Relaxed structures from a DFT study of the reaction Si-CH3 + H2O → Si-OH + CH4 of one molecule with one Si-CH3 bond in porous organosilicate glass (SiCOH) with two methyl groups to three Si (modelled as Si27C18O45H54)

They can include metastable forms, forms that only their symmetry keeps from distorting, and reference structures, such as a clean host or a free molecule. Many lattices were held, and may come from another functional. Learned potentials proposed many of the starting structures, and made any amorphous part.

A cell of the film with the gas or its products, at a minimum along the reaction's path (18 C, 56 H, 46 O and 27 Si atoms), relaxed in r2SCAN+rVV10:
147
Lattice="12.8993 0.5674 -0.1927 0.5635 13.8189 0.6323 -0.2116 0.6282 13.1266" pbc="T T T"
H 8.135 2.808 0.045
Si 7.564 0.436 0.192
O 0.817 2.977 0.45
H 3.827 0.498 0.607
O 10.145 6.726 0.567
C 7.584 2.183 0.755
H 8.288 6.213 0.782
O 1.072 12.354 0.79
H 6.578 2.598 0.867
O 7.378 5.904 0.923
O 7.015 10.77 1.012
O 9.599 13.578 1.024
O 1.963 6.137 1.235
O 10.921 11.391 1.643
O 0.765 0.674 1.707
H 8.095 2.254 1.722
H 7.442 5.307 1.678
O 7.047 13.363 1.657
Si 0.484 2.25 1.845
H 4.287 11.876 1.792
O 12.403 6.718 1.952
O 11.834 3.115 2.057
Si 10.784 6.686 2.076
Si 10.598 12.921 2.105
Si 6.704 11.852 2.179
Si 0.691 12.997 2.233
O 11.974 13.754 2.151
H 0.954 8.884 2.289
Si 1.055 6.467 2.541
O 10.357 5.24 2.718
C 4.938 11.753 2.665
H 10.492 9.022 2.78
O 1.435 2.858 3.015
H 9.01 8.087 3.014
C 10.101 8.05 3.094
C 1.255 8.204 3.092
H 4.719 10.778 3.112
Si 11.165 3.96 3.278
H 2.294 8.419 3.359
O 7.688 11.511 3.435
H 2.357 11.631 3.409
H 4.691 12.529 3.397
H 0.727 10.981 3.598
C 1.312 11.905 3.571
O 9.929 12.925 3.574
H 7.246 2.92 3.679
O 1.502 5.436 3.721
H 0.631 8.412 3.967
H 5.625 2.344 4.106
O 10.142 3.028 4.098
H 10.357 7.901 4.149
Si 1.105 3.944 4.189
O 12.389 4.439 4.253
Si 8.658 12.347 4.437
C 6.62 2.57 4.504
H 1.228 12.386 4.549
H 12.562 1.23 4.626
H 11.842 13.893 4.834
O 7.799 13.607 5.004
H 2.376 0.569 5.119
H 6.515 3.397 5.215
Si 7.361 1.099 5.325
Si 10.358 2.01 5.369
H 9.838 10.425 5.395
O 1.909 3.583 5.525
C 12.205 14.57 5.611
O 8.935 1.314 5.666
H 3.892 1.132 5.848
C 9.29 11.284 5.793
C 2.836 0.924 6.048
H 8.475 10.913 6.421
H 9.972 11.858 6.43
H 12.467 13.986 6.498
O 6.611 0.801 6.734
Si 1.978 2.423 6.678
O 10.759 2.898 6.664
H 12.267 5.579 6.795
O 0.456 2.05 7.104
H 3.356 13.933 7.416
Si 12.033 3.28 7.594
C 12.193 5.104 7.778
H 8 3.401 7.891
O 2.729 3.084 7.953
Si 6.559 1.426 8.235
H 11.325 5.527 8.294
O 5.163 2.231 8.397
H 11.878 12.446 8.455
H 8.927 2.056 8.555
C 7.959 2.564 8.596
H 0.186 4.792 8.551
O 11.789 2.546 9.028
Si 3.792 2.71 9.12
H 10.25 12.379 9.164
C 11.27 12.746 9.314
H 11.243 13.841 9.342
H 7.833 2.974 9.604
H 4.415 5.034 9.551
O 7.141 13.981 9.893
O 3.191 1.466 9.985
C 4.089 4.191 10.168
H 9.452 5.958 10.213
Si 12.013 2.727 10.619
H 3.176 4.492 10.694
O 12.246 10.462 10.751
H 4.868 4.006 10.915
Si 11.984 12.077 10.864
O -0.05 3.552 11.031
H 8.417 7.186 10.961
H 3.581 7.396 11.113
H 7.281 9.226 11.098
H 9.755 3.534 11.16
C 9.092 6.351 11.17
H 9.88 1.775 11.338
O 0.039 0.969 11.388
O 0.504 12.213 11.415
Si 6.903 13.615 11.439
C 10.403 2.724 11.508
O 11.279 8.132 11.521
O 6.99 0.974 11.731
H 8.504 5.574 11.669
O 7.606 12.199 11.743
H 5.738 9.731 11.792
O 5.328 13.497 11.782
Si 12.265 9.349 11.928
O 1.191 5.65 12.02
C 6.779 9.49 12.034
Si 3.984 14.396 11.963
O 10.959 12.298 12.13
O 2.771 13.324 12.116
Si 10.491 6.893 12.223
C 3.527 7.287 12.2
Si 0.103 4.5 12.328
O 0.859 8.249 12.376
Si 1.18 13.328 12.364
O 11.556 5.695 12.492
H 4.197 6.475 12.498
H 10.539 2.834 12.59
H 4.391 2.349 12.723
Si 1.811 6.978 12.75
H 3.904 8.208 12.655
H 6.781 8.62 12.697
C 3.524 1.685 12.798
Si 7.584 10.949 12.789
H 2.629 2.313 12.86
O 9.14 10.627 13.153
O 11.701 10.061 13.292
Si 10.605 11.268 13.339

A cell of the film with the gas or its products, at a minimum along the reaction's path (18 C, 56 H, 46 O and 27 Si atoms), relaxed in r2SCAN+rVV10:
147
Lattice="12.8993 0.5674 -0.1927 0.5635 13.8189 0.6323 -0.2116 0.6282 13.1266" pbc="T T T"
O 12.016 9.389 0.24
Si 10.971 10.631 0.338
C 7.597 2.021 0.579
O 0.889 2.957 0.565
H 3.987 0.452 0.711
H 6.567 2.375 0.664
O 10.212 6.714 0.652
O 1.114 12.318 0.923
Si 8.259 14.039 0.863
O 7.034 10.606 1.12
O 9.749 13.49 1.214
O 2.048 6.122 1.328
H 8.111 2.251 1.518
O 7.177 13.2 1.745
O 0.896 0.651 1.811
O 11.197 11.368 1.758
Si 0.58 2.221 1.961
O 12.48 6.655 2.02
H 4.402 11.8 2.017
O 11.929 3.056 2.183
Si 10.856 6.633 2.153
Si 6.823 11.704 2.299
Si 10.772 12.852 2.281
H 0.98 8.851 2.374
Si 0.812 12.977 2.378
O 12.102 13.753 2.366
Si 1.12 6.433 2.626
O 10.446 5.187 2.801
H 10.6 8.972 2.854
C 5.081 11.658 2.865
O 1.527 2.839 3.128
H 9.128 8.047 3.181
C 10.222 8.003 3.197
C 1.285 8.174 3.179
H 4.848 10.692 3.324
Si 11.25 3.918 3.388
H 2.317 8.407 3.457
O 7.868 11.341 3.498
H 2.525 11.644 3.53
H 4.888 12.443 3.603
H 7.227 2.681 3.716
H 0.911 10.953 3.725
C 1.475 11.892 3.699
O 10.103 12.751 3.743
O 1.577 5.415 3.818
H 0.649 8.371 4.048
H 5.641 2.064 4.208
O 10.232 2.989 4.219
H 10.536 7.863 4.236
Si 1.187 3.925 4.299
O 12.471 4.413 4.36
C 6.637 2.337 4.571
Si 8.806 12.156 4.55
H 12.644 1.194 4.707
H 1.386 12.365 4.681
H 11.948 13.814 4.977
H 2.394 0.572 5.088
O 7.937 13.411 5.107
H 6.524 3.184 5.256
Si 7.456 0.919 5.41
Si 10.437 1.947 5.471
H 9.936 10.205 5.504
O 1.988 3.564 5.64
O 9.017 1.228 5.732
C 12.305 14.525 5.724
H 3.914 1.031 5.876
C 9.384 11.061 5.903
C 2.847 0.856 6.044
H 8.545 10.685 6.495
H 10.051 11.613 6.574
H 12.596 13.977 6.626
Si 2.046 2.356 6.747
O 10.813 2.812 6.792
H 12.31 5.518 6.904
O 0.523 2.016 7.194
H 3.318 13.829 7.366
O 7.299 14.4 7.458
Si 12.096 3.218 7.701
C 12.23 5.043 7.886
O 2.853 2.93 8.03
H 8.094 3.126 8.13
Si 6.643 1.145 8.344
H 11.352 5.459 8.391
O 5.253 1.968 8.482
H 12.006 12.393 8.549
H 9.011 1.744 8.728
H 0.213 4.742 8.669
C 8.045 2.253 8.789
O 11.887 2.48 9.139
Si 3.906 2.525 9.194
H 10.37 12.39 9.24
C 11.401 12.723 9.399
H 11.415 13.818 9.417
H 4.615 4.836 9.575
H 7.913 2.607 9.817
H 3.651 9.821 9.757
H 4.683 11.273 9.77
O 7.171 13.66 9.956
O 3.265 1.325 10.092
C 4.271 4.014 10.212
H 9.522 5.948 10.298
C 4.279 10.461 10.379
Si 12.109 2.667 10.73
H 3.377 4.353 10.746
H 5.103 9.88 10.794
O 12.331 10.419 10.825
H 5.055 3.816 10.951
H 8.51 7.205 11.017
Si 12.082 12.034 10.953
O 0.025 3.501 11.146
C 9.158 6.353 11.248
H 3.652 7.278 11.177
H 3.68 10.886 11.186
H 9.845 3.451 11.263
H 9.984 1.692 11.441
O 0.149 0.918 11.496
O 0.599 12.155 11.543
Si 6.955 13.287 11.505
C 10.496 2.645 11.616
O 11.375 8.084 11.61
H 8.551 5.584 11.735
O 7.48 11.776 11.751
O 5.402 13.373 11.924
Si 12.36 9.304 12.001
O 1.244 5.616 12.123
Si 4.074 14.29 12.089
O 11.045 12.256 12.211
Si 10.56 6.863 12.319
C 3.61 7.192 12.266
O 2.854 13.239 12.294
Si 0.163 4.462 12.435
O 0.959 8.218 12.444
O 7.791 14.353 12.411
O 7.251 9.262 12.496
Si 1.258 13.271 12.501
O 11.605 5.644 12.583
H 4.243 6.351 12.565
H 10.626 2.758 12.698
H 4.036 8.107 12.688
H 4.476 2.305 12.774
Si 1.891 6.938 12.838
C 3.635 1.615 12.894
H 7.886 3.215 12.913
H 7.679 8.525 12.95
H 2.723 2.217 12.973
Si 7.696 10.746 12.977
O 9.255 10.702 13.403

A cell of the film after the reaction, with the volatile product taken out (17 C, 52 H, 46 O and 27 Si atoms), relaxed in r2SCAN+rVV10:
142
Lattice="12.8993 0.5674 -0.1927 0.5635 13.8189 0.6323 -0.2116 0.6282 13.1266" pbc="T T T"
O 12.019 9.392 0.239
Si 10.974 10.633 0.347
C 7.605 2.016 0.6
O 0.889 2.956 0.553
H 3.999 0.42 0.701
H 6.577 2.376 0.686
O 10.208 6.721 0.652
O 1.115 12.327 0.911
Si 8.257 14.033 0.882
O 7.035 10.607 1.132
O 9.749 13.48 1.219
O 2.042 6.141 1.322
H 8.121 2.242 1.539
O 0.903 0.653 1.806
O 11.209 11.367 1.767
O 7.181 13.196 1.773
Si 0.583 2.222 1.952
O 12.475 6.657 2.018
H 4.413 11.791 2.058
O 11.931 3.052 2.171
Si 10.852 6.629 2.152
Si 6.834 11.695 2.321
Si 10.78 12.851 2.285
H 0.973 8.86 2.383
Si 0.815 12.98 2.369
O 12.107 13.757 2.362
Si 1.114 6.441 2.624
O 10.441 5.176 2.786
H 10.596 8.959 2.895
C 5.097 11.648 2.902
O 1.528 2.845 3.118
H 9.126 8.027 3.21
C 10.219 7.983 3.218
C 1.275 8.179 3.186
Si 11.248 3.911 3.376
H 4.866 10.684 3.364
H 2.306 8.411 3.469
O 7.89 11.325 3.508
H 2.528 11.641 3.517
H 4.91 12.436 3.64
H 7.228 2.658 3.711
H 0.914 10.953 3.709
C 1.479 11.89 3.687
O 1.574 5.42 3.811
O 10.115 12.752 3.75
H 0.636 8.371 4.054
H 5.643 2.032 4.195
O 10.234 2.978 4.206
Si 1.183 3.929 4.29
O 12.467 4.412 4.348
H 10.539 7.819 4.253
C 6.635 2.314 4.564
Si 8.824 12.146 4.56
H 12.649 1.188 4.705
H 1.391 12.36 4.67
H 11.957 13.803 4.978
H 2.382 0.594 5.06
O 7.945 13.39 5.121
H 6.511 3.163 5.245
Si 7.46 0.906 5.413
Si 10.439 1.941 5.462
H 9.969 10.2 5.513
O 1.981 3.571 5.634
O 9.021 1.222 5.729
C 12.31 14.519 5.722
H 3.904 1.033 5.854
C 9.415 11.055 5.911
C 2.836 0.863 6.02
H 8.58 10.678 6.508
H 10.082 11.612 6.579
H 12.6 13.977 6.628
Si 2.046 2.361 6.739
O 10.816 2.811 6.778
H 12.271 5.521 6.874
O 0.527 2.025 7.2
H 3.301 13.827 7.33
O 7.307 14.396 7.465
Si 12.093 3.226 7.693
C 12.206 5.054 7.862
O 2.87 2.929 8.013
H 8.102 3.127 8.113
Si 6.657 1.145 8.35
H 11.324 5.459 8.369
O 5.264 1.962 8.495
H 11.962 12.414 8.548
H 0.188 4.773 8.636
H 9.024 1.754 8.721
C 8.057 2.261 8.781
O 11.877 2.495 9.133
Si 3.912 2.527 9.188
H 10.334 12.412 9.258
C 11.368 12.739 9.408
H 11.387 13.834 9.434
H 4.604 4.845 9.568
H 7.929 2.625 9.806
O 7.202 13.663 9.966
O 3.262 1.332 10.086
C 4.266 4.021 10.204
H 9.507 5.947 10.305
Si 12.106 2.677 10.723
H 3.368 4.352 10.737
O 12.312 10.428 10.821
H 5.05 3.829 10.945
H 8.506 7.213 11.024
Si 12.062 12.043 10.954
O 0.02 3.513 11.136
H 3.643 7.281 11.168
H 9.848 3.464 11.271
C 9.151 6.359 11.255
H 9.981 1.704 11.447
O 0.149 0.927 11.483
O 0.581 12.165 11.534
Si 6.959 13.283 11.51
C 10.499 2.656 11.618
O 11.369 8.089 11.607
H 8.541 5.596 11.75
O 7.485 11.774 11.763
O 5.395 13.356 11.892
Si 12.353 9.311 11.995
O 1.243 5.622 12.123
Si 4.072 14.28 12.072
O 11.036 12.261 12.221
Si 10.556 6.869 12.319
C 3.605 7.2 12.259
O 2.847 13.235 12.27
Si 0.16 4.469 12.43
O 0.955 8.226 12.426
O 7.772 14.352 12.433
O 7.26 9.259 12.516
Si 1.253 13.277 12.487
O 11.603 5.651 12.582
H 4.238 6.359 12.557
H 10.636 2.768 12.7
H 4.033 8.115 12.679
H 4.494 2.275 12.771
Si 1.886 6.949 12.832
C 3.648 1.591 12.888
H 7.896 3.207 12.934
H 2.741 2.2 12.975
H 7.697 8.526 12.967
Si 7.701 10.745 12.992
O 9.257 10.703 13.424

A cell of the film after the reaction, with the volatile product taken out (17 C, 52 H, 46 O and 27 Si atoms), relaxed in r2SCAN+rVV10:
142
Lattice="12.8993 0.5674 -0.1927 0.5635 13.8189 0.6323 -0.2116 0.6282 13.1266" pbc="T T T"
C 7.616 2.031 0.437
O 0.931 2.975 0.44
O 10.222 6.71 0.535
H 4.022 0.402 0.577
H 6.589 2.373 0.586
O 1.142 12.333 0.785
Si 8.282 14.041 0.757
O 7.06 10.628 1.01
O 9.777 13.503 1.105
O 2.045 6.157 1.206
H 8.192 2.293 1.331
O 0.939 0.664 1.677
O 11.238 11.388 1.653
O 7.212 13.213 1.665
Si 0.62 2.232 1.833
O 12.482 6.676 1.916
Si 10.859 6.628 2.039
H 4.45 11.802 1.972
O 11.967 3.062 2.052
Si 6.872 11.709 2.208
Si 10.811 12.874 2.168
Si 0.848 12.992 2.243
O 12.141 13.777 2.237
H 0.977 8.871 2.288
Si 1.125 6.452 2.514
O 10.465 5.173 2.68
H 10.534 8.962 2.74
C 5.141 11.656 2.809
O 1.561 2.847 3.006
H 9.1 7.987 3.087
C 10.195 7.981 3.086
C 1.29 8.187 3.084
Si 11.281 3.91 3.262
H 4.916 10.689 3.268
H 2.324 8.42 3.356
O 7.942 11.333 3.381
H 2.555 11.634 3.375
H 7.312 2.602 3.547
H 0.932 10.975 3.603
C 1.513 11.902 3.56
H 4.96 12.439 3.552
O 10.153 12.779 3.636
O 1.595 5.424 3.692
H 0.661 8.373 3.96
H 5.715 2.026 4.052
O 10.274 2.967 4.091
H 10.527 7.851 4.122
Si 1.214 3.933 4.175
O 12.498 4.41 4.237
C 6.713 2.298 4.411
Si 8.875 12.141 4.442
H 1.451 12.384 4.54
H 12.692 1.194 4.577
H 2.404 0.586 4.948
H 12.005 13.795 4.877
O 7.991 13.365 5.038
H 6.609 3.171 5.064
Si 7.511 0.9 5.301
H 10.053 10.19 5.336
Si 10.486 1.937 5.351
O 2.015 3.575 5.518
O 9.073 1.21 5.625
C 12.362 14.52 5.611
H 3.941 1.048 5.702
C 9.488 11.024 5.762
C 2.878 0.868 5.895
H 8.66 10.614 6.349
H 10.147 11.57 6.445
H 12.669 13.989 6.518
Si 2.088 2.362 6.62
O 10.862 2.817 6.662
H 12.38 5.52 6.765
O 0.572 2.019 7.087
H 3.369 13.837 7.214
O 7.339 14.423 7.349
Si 12.14 3.228 7.577
C 12.275 5.055 7.749
O 2.917 2.93 7.891
H 8.147 3.13 8.018
Si 6.698 1.151 8.242
H 11.387 5.478 8.23
O 5.31 1.971 8.405
H 11.969 12.428 8.429
H 0.245 4.757 8.549
H 9.069 1.747 8.604
C 8.104 2.256 8.677
O 11.914 2.502 9.018
Si 3.945 2.528 9.08
H 10.342 12.411 9.143
C 11.374 12.747 9.291
H 11.383 13.842 9.318
H 4.632 4.844 9.476
H 7.985 2.609 9.707
O 7.242 13.656 9.842
O 3.288 1.327 9.964
C 4.28 4.02 10.104
H 9.557 5.95 10.175
Si 12.144 2.683 10.608
H 3.372 4.354 10.619
O 12.325 10.439 10.705
Si 12.078 12.055 10.834
H 5.048 3.826 10.86
H 8.537 7.2 10.896
O 0.054 3.521 11.024
C 9.189 6.351 11.125
H 3.68 7.303 11.073
H 9.883 3.457 11.162
H 10.026 1.698 11.334
O 0.196 0.937 11.363
O 0.598 12.178 11.405
Si 6.99 13.27 11.383
C 10.538 2.652 11.506
O 11.387 8.101 11.501
H 8.584 5.578 11.609
O 7.511 11.758 11.636
O 5.425 13.346 11.759
Si 12.373 9.324 11.88
Si 4.102 14.269 11.946
O 1.27 5.638 12
O 11.059 12.277 12.107
O 2.876 13.223 12.142
Si 10.582 6.869 12.202
C 3.63 7.215 12.162
Si 0.194 4.48 12.315
O 0.977 8.241 12.303
O 7.801 14.332 12.314
O 7.298 9.251 12.429
Si 1.283 13.28 12.361
O 11.637 5.659 12.47
H 4.257 6.37 12.462
H 10.676 2.762 12.588
H 4.058 8.126 12.592
H 4.529 2.255 12.652
H 7.837 3.211 12.723
Si 1.905 6.965 12.716
C 3.679 1.576 12.765
H 2.775 2.19 12.849
H 7.758 8.529 12.876
Si 7.729 10.747 12.88
O 11.835 10.037 13.252
O 9.286 10.719 13.315
Si 10.79 11.278 13.362

A cell of the film after the gas was taken out (18 C, 54 H, 45 O and 27 Si atoms), relaxed in r2SCAN+rVV10:
144
Lattice="12.8993 0.5674 -0.1927 0.5635 13.8189 0.6323 -0.2116 0.6282 13.1266" pbc="T T T"
H 8.135 2.794 0.013
Si 7.574 0.427 0.187
O 0.812 2.986 0.444
H 3.838 0.509 0.611
O 10.145 6.755 0.567
C 7.584 2.18 0.733
H 6.577 2.591 0.844
O 1.053 12.369 0.791
O 6.992 10.76 1.005
O 9.61 13.58 1.033
O 1.955 6.163 1.234
O 0.776 0.689 1.709
H 8.095 2.271 1.698
O 10.964 11.414 1.651
O 7.055 13.355 1.65
Si 0.486 2.264 1.845
H 4.288 11.885 1.818
O 12.395 6.724 1.955
O 11.838 3.126 2.061
Si 10.769 6.696 2.07
Si 10.613 12.935 2.119
Si 6.708 11.847 2.178
Si 0.693 13.016 2.239
O 11.978 13.785 2.174
H 0.933 8.9 2.301
Si 1.042 6.481 2.543
O 10.36 5.251 2.723
C 4.947 11.76 2.684
H 10.5 9.037 2.763
O 1.439 2.876 3.011
H 9.027 8.108 3.069
C 10.12 8.068 3.102
C 1.237 8.217 3.1
H 4.727 10.789 3.137
Si 11.166 3.974 3.281
H 2.274 8.436 3.37
O 7.706 11.495 3.419
H 2.361 11.639 3.398
H 4.713 12.54 3.416
H 0.729 10.995 3.596
C 1.319 11.917 3.569
O 9.936 12.923 3.584
H 7.204 2.91 3.674
O 1.504 5.45 3.72
H 0.612 8.418 3.976
H 5.598 2.288 4.09
O 10.148 3.037 4.102
H 10.421 7.931 4.146
Si 1.108 3.958 4.187
O 12.393 4.448 4.256
Si 8.665 12.328 4.436
C 6.585 2.537 4.493
H 1.244 12.395 4.549
H 12.556 1.233 4.619
H 11.842 13.883 4.846
O 7.795 13.577 5.009
H 2.356 0.579 5.104
H 6.455 3.356 5.208
Si 7.353 1.08 5.315
Si 10.352 2.01 5.364
H 9.85 10.402 5.376
O 1.914 3.594 5.523
O 8.927 1.311 5.643
C 12.204 14.571 5.614
H 3.873 1.12 5.846
C 9.294 11.253 5.782
C 2.813 0.924 6.038
H 8.475 10.867 6.396
H 9.966 11.821 6.434
H 12.473 13.999 6.507
O 6.615 0.781 6.732
Si 1.967 2.428 6.671
O 10.74 2.884 6.674
H 12.222 5.574 6.789
O 0.442 2.067 7.093
H 3.317 13.929 7.401
Si 12.017 3.279 7.594
C 12.151 5.105 7.775
H 7.98 3.396 7.895
O 2.721 3.074 7.953
Si 6.554 1.409 8.229
H 11.273 5.519 8.281
O 5.152 2.206 8.386
H 8.918 2.052 8.546
H 11.866 12.459 8.453
C 7.947 2.554 8.595
H 0.136 4.813 8.551
O 11.792 2.542 9.029
Si 3.788 2.695 9.114
H 10.242 12.417 9.172
C 11.268 12.77 9.316
H 11.256 13.866 9.339
H 4.43 5.017 9.536
H 7.823 2.957 9.607
O 7.137 13.965 9.89
O 3.185 1.459 9.99
C 4.099 4.178 10.157
H 9.466 5.934 10.227
Si 12.017 2.733 10.618
H 3.191 4.486 10.686
O 12.239 10.479 10.744
O 12.835 4.136 10.835
H 4.88 3.985 10.901
H 8.415 7.167 10.939
Si 11.983 12.095 10.861
H 3.561 7.43 11.11
H 7.345 9.216 11.11
H 9.751 3.512 11.158
C 9.096 6.345 11.171
H 9.897 1.755 11.344
O 0.061 0.988 11.387
O 0.505 12.23 11.413
Si 6.902 13.602 11.436
C 10.408 2.711 11.51
O 11.267 8.147 11.514
O 7.007 0.952 11.725
H 8.519 5.566 11.681
O 7.589 12.176 11.732
O 5.328 13.497 11.788
Si 12.255 9.361 11.918
H 5.791 9.601 11.858
O 1.185 5.659 12.021
Si 3.985 14.396 11.97
C 6.854 9.444 12.061
O 10.964 12.318 12.132
O 2.775 13.323 12.138
Si 10.48 6.912 12.235
C 3.513 7.29 12.193
Si 0.091 4.512 12.328
O 0.852 8.262 12.358
Si 1.18 13.34 12.369
O 11.549 5.713 12.495
H 4.163 6.452 12.459
H 10.544 2.829 12.591
H 4.405 2.35 12.718
Si 1.794 6.991 12.748
H 3.908 8.192 12.672
H 6.96 8.578 12.722
C 3.534 1.692 12.8
Si 7.596 10.948 12.8
H 2.643 2.325 12.863
O 9.15 10.667 13.189
O 11.709 10.079 13.286
Si 10.624 11.292 13.349

A cell of the film with the gas or its products, at a minimum along the reaction's path (18 C, 56 H, 46 O and 27 Si atoms), relaxed in r2SCAN+rVV10:
147
Lattice="13.1147 -0.3886 -0.0922 -0.3884 13.3201 0.3641 -0.1153 0.3827 12.5071" pbc="T T T"
Si 8.491 0.314 0.04
O 10.012 -0.243 0.093
O 2.959 1.145 0.106
C 11.422 3.25 0.508
Si 10.793 11.977 0.629
H 10.984 4.237 0.684
H 10.973 9.549 0.815
C 10.141 10.261 0.796
O 0.955 4.613 0.945
Si 2.212 10.959 0.881
O 8.401 1.633 0.98
O 7.073 12.502 0.978
H 6.18 3.795 1.071
H 7.746 4.624 1.125
Si 2.279 5.477 1.275
H 7.242 9.473 1.312
H 11.423 2.709 1.46
H 5.516 9.849 1.482
Si 3.047 0.498 1.574
C 7.047 4.011 1.703
O 2.008 9.611 1.715
H 9.591 10.15 1.735
O 1.789 6.952 1.759
O 2.58 12.197 1.858
C 6.491 9.91 1.976
O 11.673 12.342 1.959
H 3.669 3.664 2.147
O 4.455 0.945 2.218
Si 7.864 2.464 2.262
Si 6.89 11.658 2.361
O 1.854 1.085 2.494
C 3.27 4.6 2.552
H 6.705 4.601 2.559
Si 2.092 8.278 2.626
H 4.514 7.91 2.729
H 4.114 5.196 2.91
H 6.451 9.308 2.888
O 6.842 1.523 3.124
Si 5.613 0.494 3.25
O 8.268 11.8 3.201
O 9.097 2.814 3.263
O 12.762 10.356 3.313
O 5.692 12.307 3.257
H 2.632 4.339 3.404
Si 11.954 11.755 3.437
C 3.736 8.171 3.452
O 0.891 8.422 3.718
H 4.006 9.133 3.902
Si 1.26 0.992 3.995
O 9.845 0.452 4.152
H 11.136 6.171 4.172
H 3.734 7.41 4.238
O 10.592 11.43 4.243
O -0.304 13.205 4.394
Si 9.746 2.027 4.535
O 0.661 2.418 4.456
Si 0.289 9.714 4.473
Si 9.169 12.178 4.5
O 11.234 2.629 4.746
O 5.071 0.543 4.77
O 2.427 0.564 5.02
H 9.771 6.98 4.969
C 10.698 6.425 5.142
O 1.463 10.501 5.256
O 12.263 8.818 5.409
Si 12.678 2.522 5.476
H 2.77 5.625 5.497
H 10.45 5.485 5.644
Si 3.823 0.163 5.737
H 7.699 1.906 5.883
O -0.024 4.407 6.035
H 8.248 10.508 6.03
C 8.377 11.596 6.05
C 8.724 2.255 6.052
Si 11.879 7.407 6.145
H 7.387 12.049 6.173
H 8.678 3.31 6.343
H 3.674 8.713 6.309
O 3.44 11.869 6.32
O 0.162 6.992 6.497
H 11.362 10.524 6.518
H 12.198 0.402 6.645
C 2.564 5.445 6.557
Si 2.321 10.731 6.61
H 2.943 4.447 6.804
C 12.629 1.373 6.917
H 9.141 1.692 6.894
Si 0.757 5.531 6.895
H 8.996 11.845 6.917
H 3.127 6.174 7.147
C 3.141 9.173 7.147
H 3.96 2.119 7.216
O 11.466 11.176 7.228
H 12.406 11.412 7.187
C 3.99 1.033 7.346
H 0.519 1.578 7.409
H 2.401 8.455 7.517
O 11.222 7.816 7.575
H 12.028 1.794 7.73
H 4.935 0.778 7.836
O 1.288 11.303 7.757
H 3.863 9.371 7.943
H 3.172 0.746 8.016
O 0.477 5.285 8.482
O 0.126 9.304 9.005
H 4.525 7.141 9.118
Si 11.82 8.125 9.059
Si 0.915 10.687 9.218
H 1.952 3.301 9.416
H 4.376 5.464 9.65
H 5.427 9.597 9.619
H 10.399 10.021 9.59
H 3.499 2.525 9.831
O 12.187 6.7 9.755
Si 0.288 6.029 9.911
H 5.203 11.336 9.874
C 4.476 6.495 10.001
O 2.31 10.436 9.982
O -0.008 11.723 10.039
C 10.605 9.054 10.06
H 7.996 0.236 10.17
C 2.616 3.025 10.241
H 9.668 8.497 10.161
O 1.659 6.803 10.299
H 8.561 1.895 10.417
C 5.146 10.354 10.356
H 5.428 6.581 10.534
H 2.948 3.943 10.737
O 1.225 0.596 10.76
C 7.909 1.114 10.819
H 6.876 1.472 10.772
O -0.093 4.91 10.991
Si 3.07 6.987 11.086
H 11.001 9.236 11.063
Si 3.468 10.081 11.059
H 5.891 10.335 11.158
Si 0.015 12.56 11.422
Si 1.766 1.956 11.466
O 3.248 8.542 11.542
O 11.629 12.484 11.818
O 0.512 2.682 12.187
H 10.657 3.085 12.326
O 3.306 11.084 12.335
Si -0.113 4.163 12.435
O 3.054 6.06 12.423
H 9.364 10.373 12.474
O 0.738 11.68 12.578
